Relaxed crystal structures

PbTa3S6 (P63/mcm), relaxed in r2SCAN:
{"group": "P6_3/mcm", "cell": {"a": 5.805, "c": 14.947}, "sites": [["Pb", "2b", 0, 0, 0], ["Ta", "2a", 0, 0, 0.25], ["Ta", "4c", "1/3", "2/3", 0.25], ["S", "12k", 0.3361, 0, 0.1466]]}

NiTa2S5 (Cmcm), relaxed in r2SCAN:
{"group": "Cmcm", "cell": {"a": 3.433, "b": 12.748, "c": 15.169}, "sites": [["Ta", "8f", 0, 0.2226, 0.1094], ["Ni", "4c", 0, 0.7007, 0.25], ["S", "8f", 0, 0.5922, 0.1363], ["S", "8f", 0, 0.154, 0.9503], ["S", "4c", 0, 0.3147, 0.25]]}

LiTaS2 (P63/mmc), relaxed in r2SCAN:
{"group": "P6_3/mmc", "cell": {"a": 3.348, "c": 12.916}, "sites": [["Li", "2a", 0, 0, 0], ["Ta", "2b", 0, 0, 0.25], ["S", "4f", "1/3", "2/3", 0.1283]]}

Li3Ta4S8 (P-3m1), relaxed in r2SCAN:
{"group": "P-3m1", "cell": {"a": 3.351, "c": 25.617}, "sites": [["Li", "1a", 0, 0, 0], ["Li", "2c", 0, 0, 0.2531], ["Ta", "2c", 0, 0, 0.1258], ["Ta", "2c", 0, 0, 0.3786], ["S", "2d", "1/3", "2/3", 0.0646], ["S", "2d", "1/3", "2/3", 0.187], ["S", "2d", "2/3", "1/3", 0.3165], ["S", "2d", "2/3", "1/3", 0.4377]]}

LiTaS3 (Cm), relaxed in r2SCAN:
{"group": "Cm", "cell": {"a": 12.564, "b": 3.477, "c": 10.277, "beta": 115.1}, "sites": [["Ta", "2a", 0.009, 0, 0.026], ["Ta", "2a", 0.3382, 0, 0.6439], ["S", "2a", 0.3577, 0, 0.9254], ["S", "2a", 0.9916, 0, 0.758], ["S", "2a", 0.6578, 0, 0.0715], ["S", "2a", 0.6955, 0, 0.6142], ["S", "2a", 0.0037, 0, 0.2455], ["S", "2a", 0.3363, 0, 0.426], ["Li", "2a", 0.6725, 0, 0.3591], ["Li", "2a", 0.3447, 0, 0.1774]]}

Li5Ta3S10 (C2/m), relaxed in r2SCAN:
{"group": "C2/m", "cell": {"a": 30.642, "b": 3.51, "c": 6.445, "beta": 99.52}, "sites": [["Ta", "2a", 0, 0, 0], ["Ta", "4i", 0.698, 0, 0.8303], ["Li", "2c", 0, 0, 0.5], ["Li", "4i", 0.1134, 0, 0.6182], ["Li", "4i", 0.5998, 0, 0.1457], ["S", "4i", 0.0589, 0, 0.2949], ["S", "4i", 0.5386, 0, 0.8227], ["S", "4i", 0.6609, 0, 0.502], ["S", "4i", 0.1554, 0, -0.0185], ["S", "4i", 0.2511, 0, 0.7808]]}

Li5Ta3S10 (C2/m), no spin, relaxed in r2SCAN:
{"group": "C2/m", "cell": {"a": 29.762, "b": 3.523, "c": 6.427, "beta": 96.68}, "sites": [["Ta", "2a", 0, 0, 0], ["Ta", "4i", 0.6959, 0, 0.8534], ["Li", "2d", 0, 0.5, 0.5], ["Li", "4i", 0.1053, 0, 0.6751], ["Li", "4i", 0.5972, 0, 0.211], ["S", "4i", 0.0475, 0, 0.3309], ["S", "4i", 0.5476, 0, 0.8661], ["S", "4i", 0.6541, 0, 0.5407], ["S", "4i", 0.1552, 0, 0.0255], ["S", "4i", 0.2491, 0, 0.7773]]}

Li4Ta2S7 (Cm), relaxed in r2SCAN:
{"group": "Cm", "cell": {"a": 12.851, "b": 3.47, "c": 11.088, "beta": 93.6}, "sites": [["Ta", "2a", 0.2186, 0, 0.3405], ["Ta", "2a", 0.7922, 0, 0.6578], ["S", "2a", 0.0031, 0, -0.0028], ["S", "2a", 0.5842, 0, 0.3143], ["S", "2a", 0.4247, 0, 0.6739], ["S", "2a", 0.2756, 0, 0.1499], ["S", "2a", 0.7377, 0, 0.8454], ["S", "2a", 0.8419, 0, 0.4165], ["S", "2a", 0.1717, 0, 0.5718], ["Li", "2a", 0.5495, 0, 0.8547], ["Li", "2a", 0.6189, 0, 0.0911], ["Li", "2a", 0.3667, 0, 0.9498], ["Li", "2a", 0.9234, 0, 0.1918]]}

Li5Ta3S10 (C2/m), no spin, relaxed in r2SCAN:
{"group": "C2/m", "cell": {"a": 29.97, "b": 3.519, "c": 6.351, "beta": 96.72}, "sites": [["Ta", "2a", 0, 0, 0], ["Ta", "4i", 0.1953, 0, 0.3558], ["Li", "2d", 0, 0.5, 0.5], ["Li", "4i", 0.5999, 0, 0.2122], ["Li", "4i", 0.1022, 0, 0.6782], ["S", "4i", 0.0475, 0, 0.3328], ["S", "4i", 0.5472, 0, 0.8634], ["S", "4i", 0.1512, 0, 0.0495], ["S", "4i", 0.6568, 0, 0.5448], ["S", "4i", 0.7472, 0, 0.274]]}

Li5Ta3S10 (Cm), no spin, relaxed in r2SCAN:
{"group": "Cm", "cell": {"a": 30.006, "b": 3.507, "c": 6.463, "beta": 98.71}, "sites": [["Ta", "2a", 0.998, 0, 0.986], ["Ta", "2a", 0.696, 0, 0.77], ["Ta", "2a", 0.3017, 0, 0.1038], ["Li", "2a", 0.4936, 0, 0.4847], ["Li", "2a", 0.5906, 0, 0.5623], ["Li", "2a", 0.8902, 0, 0.3056], ["Li", "2a", 0.6045, 0, 0.1358], ["Li", "2a", 0.3981, 0, 0.7651], ["S", "2a", 0.0496, 0, 0.3142], ["S", "2a", 0.9491, 0, 0.6516], ["S", "2a", 0.5431, 0, 0.8464], ["S", "2a", 0.4516, 0, 0.1166], ["S", "2a", 0.6626, 0, 0.4405], ["S", "2a", 0.342, 0, 0.4266], ["S", "2a", 0.1507, 0, -0.0868], ["S", "2a", 0.8445, 0, 0.947], ["S", "2a", 0.2509, 0, 0.7247], ["S", "2a", 0.748, 0, 0.1598]]}

Li3TaS4 (P2/c), relaxed in r2SCAN:
{"group": "P2/c", "cell": {"a": 6.39, "b": 7.343, "c": 6.202, "beta": 109.76}, "sites": [["Ta", "2e", 0, 0.1607, 0.25], ["Li", "2e", 0, 0.6276, 0.25], ["Li", "2f", 0.5, 0.875, 0.25], ["Li", "2f", 0.5, 0.3573, 0.25], ["S", "4g", 0.2254, 0.1097, 1.0053], ["S", "4g", 0.2484, 0.3654, 0.4874]]}

LiTaS3 (C2/m), relaxed in r2SCAN:
{"group": "C2/m", "cell": {"a": 18.932, "b": 3.474, "c": 14.943, "beta": 124.05}, "sites": [["Ta", "4i", 0.0165, 0, 0.2625], ["Ta", "4i", 0.3136, 0, 0.2339], ["S", "4i", 0.4948, 0, 0.364], ["S", "4i", 0.8448, 0, 0.145], ["S", "4i", 0.4989, 0, 0.1398], ["S", "4i", 0.8343, 0, 0.364], ["S", "4i", 0.1627, 0, 0.3766], ["S", "4i", 0.1736, 0, 0.1248], ["Li", "4i", 0.6679, 0, 0.2467], ["Li", "4i", 0.6564, 0, 0.497]]}

LiTaS3 (C2/m), no spin, relaxed in r2SCAN:
{"group": "C2/m", "cell": {"a": 12.469, "b": 3.48, "c": 18.97, "beta": 98.86}, "sites": [["Ta", "4i", 0.5172, 0, 0.8425], ["Ta", "4i", 0.9902, 0, 0.6508], ["S", "4i", 0.1219, 0, 0.7942], ["S", "4i", 0.4003, 0, 0.718], ["S", "4i", 0.8911, 0, 0.8718], ["S", "4i", 0.6154, 0, 0.6309], ["S", "4i", 0.6258, 0, 0.9547], ["S", "4i", 0.8756, 0, 0.551], ["Li", "2a", 0, 0, 0], ["Li", "2d", 0, 0.5, 0.5], ["Li", "4i", 0.2488, 0, 0.9146]]}

NaTaS3 (C2/m), relaxed in r2SCAN:
{"group": "C2/m", "cell": {"a": 20.011, "b": 3.512, "c": 16.048, "beta": 125.89}, "sites": [["Ta", "4i", 0.0105, 0, 0.2586], ["Ta", "4i", 0.3147, 0, 0.224], ["S", "4i", 0.4899, 0, 0.3518], ["S", "4i", 0.845, 0, 0.1438], ["S", "4i", 0.4883, 0, 0.141], ["S", "4i", 0.8345, 0, 0.3461], ["S", "4i", 0.1525, 0, 0.3668], ["S", "4i", 0.1798, 0, 0.1117], ["Na", "4i", 0.6572, 0, 0.2282], ["Na", "4i", 0.6616, 0, 0.5127]]}
